Relaxed structures: Pnma SrZnO2(001) on Fd-3m Ge(111)

2 cells of SrZnO2(001) on 3 of Ge(111), with [1-10] along [1-21]; the film is strained by +4.0% and +3.6% in the plane and −2.4% along its normal. The learned potential PET-MAD placed the film on the substrate, for up to three pairs of terminations. DFT then relaxed up to 6 Å on each side of the interface, with the rest of the substrate held and the rest of the film rigid, and the same atoms of each slab alone.

The interface (42 Ge, 3 H, 32 O, 16 Sr and 16 Zn atoms), relaxed in r2SCAN+rVV10:
109
Lattice="0 6.9296 0 -6.0012 -3.4648 0 0 0 57.6" pbc="T T F"
H -5.991 1.156 6.542
H -1.99 1.156 6.542
H -3.99 4.621 6.542
Ge -5.992 1.157 8.083
Ge -1.992 1.157 8.083
Ge -3.992 4.622 8.083
Ge -5.993 -1.153 8.863
Ge -3.993 2.312 8.863
Ge -1.992 5.776 8.863
Ge -5.994 -1.154 11.307
Ge -3.993 2.311 11.307
Ge -1.993 5.775 11.307
Ge -3.994 0.001 12.13
Ge -5.994 3.465 12.13
Ge -1.993 3.465 12.13
Ge -4.001 0 14.579
Ge 0 0 14.579
Ge -2 3.465 14.579
Ge -4.001 -2.31 15.395
Ge -2 1.155 15.395
Ge 0 4.62 15.395
Ge -4.001 -2.31 17.845
Ge -2 1.155 17.845
Ge 0 4.62 17.845
Ge -2 -1.155 18.662
Ge -4.001 2.31 18.662
Ge 0 2.31 18.662
Ge -2 -1.155 21.112
Ge -4.001 2.31 21.112
Ge 0 2.31 21.112
Ge -4.001 0 21.929
Ge 0 0 21.929
Ge -2 3.465 21.929
Ge -4 -0.037 24.381
Ge -5.973 3.467 24.377
Ge -2.025 3.477 24.379
Ge -5.996 1.143 25.139
Ge -1.995 1.152 25.115
Ge -4.006 4.606 25.323
Ge -1.972 1.089 27.532
Ge -0.053 4.658 27.568
Ge -3.928 4.642 27.878
Ge -3.972 2.169 28.389
Ge -0.08 2.363 28.403
Ge -1.876 -1.061 28.653
O -3.971 1.691 30.247
O -0.446 2.507 30.27
Zn -5.108 0.27 31.108
Zn -2.188 1.918 31.1
Sr -5.243 3.726 31.203
Sr -2.138 5.3 31.566
O -4.396 -1.105 32.421
O -1.429 0.609 32.427
O -5.899 1.479 32.572
O -2.899 3.193 32.591
Sr -3.608 0.976 33.822
Sr -0.605 2.701 33.818
Zn -3.694 4.478 33.877
Zn -0.618 6.259 33.877
O -2.33 -1.252 34.749
O -5.357 -2.945 34.813
O -5.268 0.376 35.762
O -2.268 2.108 35.762
Zn -3.933 1.527 36.728
Zn -0.932 3.259 36.728
Sr -3.982 -1.854 36.767
Sr -0.981 -0.122 36.767
O -4.694 2.833 37.972
O -1.694 4.565 37.972
O -3.193 0.235 38.131
O -0.192 1.968 38.131
Sr -5.481 0.746 39.336
Sr -2.48 2.479 39.336
Zn -5.433 -2.804 39.375
Zn -2.432 -1.072 39.375
O -3.766 4.702 40.341
O -0.766 6.435 40.341
O -3.83 1.324 41.284
O -0.83 3.057 41.284
Zn -5.165 0.168 42.25
Zn -2.164 1.9 42.25
Sr -5.112 3.549 42.29
Sr -2.111 5.281 42.29
O -4.4 -1.14 43.489
O -1.399 0.592 43.489
O -5.901 1.456 43.659
O -2.901 3.189 43.659
Sr -3.611 0.949 44.859
Sr -0.61 2.681 44.859
Zn -3.664 4.499 44.896
Zn -0.663 6.231 44.896
O -5.331 -3.003 45.863
O -2.331 -1.271 45.863
O -5.239 0.308 46.795
O -2.238 2.04 46.795
Zn -3.941 1.524 47.713
Zn -0.941 3.256 47.713
Sr -4.016 -1.807 47.874
Sr -1.016 -0.075 47.874
O -4.713 2.861 48.881
O -1.713 4.594 48.881
O -3.272 0.361 49.276
O -0.271 2.093 49.276
Sr -5.595 0.925 50.194
Sr -2.594 2.657 50.194
Zn -5.485 -2.726 50.521
Zn -2.484 -0.994 50.521
O -3.743 4.65 51.08
O -0.742 6.382 51.08

The strained slab of Pnma SrZnO2(001) alone (32 O, 16 Sr and 16 Zn atoms), relaxed in r2SCAN+rVV10:
64
Lattice="0 6.9296 0 -6.0012 -3.4648 0 0 0 33.6" pbc="T T F"
O -3.871 1.419 6.532
O -0.871 3.152 6.531
Zn -5.123 0.123 7.087
Zn -2.122 1.855 7.087
Sr -5.012 3.395 7.421
Sr -2.011 5.127 7.421
O -4.333 -1.246 8.323
O -1.332 0.487 8.324
O -5.892 1.455 8.733
O -2.892 3.187 8.733
Sr -3.588 0.929 9.753
Sr -0.587 2.661 9.753
Zn -3.662 4.522 9.905
Zn -0.661 6.254 9.905
O -5.373 -2.91 10.813
O -2.372 -1.177 10.813
O -5.28 0.395 11.75
O -2.279 2.127 11.75
Zn -3.944 1.546 12.716
Zn -0.944 3.278 12.716
Sr -3.993 -1.835 12.755
Sr -0.993 -0.103 12.755
O -4.706 2.852 13.96
O -1.706 4.585 13.96
O -3.204 0.254 14.119
O -0.204 1.987 14.119
Sr -5.493 0.766 15.323
Sr -2.492 2.498 15.323
Zn -5.445 -2.785 15.363
Zn -2.444 -1.053 15.363
O -3.778 4.721 16.329
O -0.778 6.454 16.329
O -3.842 1.343 17.272
O -0.841 3.076 17.272
Zn -5.176 0.187 18.238
Zn -2.176 1.919 18.238
Sr -5.124 3.568 18.278
Sr -2.123 5.3 18.278
O -4.411 -1.121 19.476
O -1.411 0.611 19.476
O -5.913 1.475 19.647
O -2.913 3.208 19.647
Sr -3.623 0.968 20.846
Sr -0.622 2.7 20.846
Zn -3.675 4.518 20.884
Zn -0.675 6.25 20.884
O -5.343 -2.984 21.851
O -2.343 -1.252 21.851
O -5.251 0.327 22.782
O -2.25 2.059 22.782
Zn -3.953 1.543 23.701
Zn -0.953 3.275 23.701
Sr -4.028 -1.788 23.862
Sr -1.028 -0.056 23.862
O -4.725 2.88 24.869
O -1.724 4.613 24.869
O -3.284 0.38 25.264
O -0.283 2.112 25.264
Sr -5.607 0.944 26.182
Sr -2.606 2.676 26.182
Zn -5.497 -2.707 26.509
Zn -2.496 -0.975 26.509
O -3.755 4.669 27.067
O -0.754 6.401 27.067
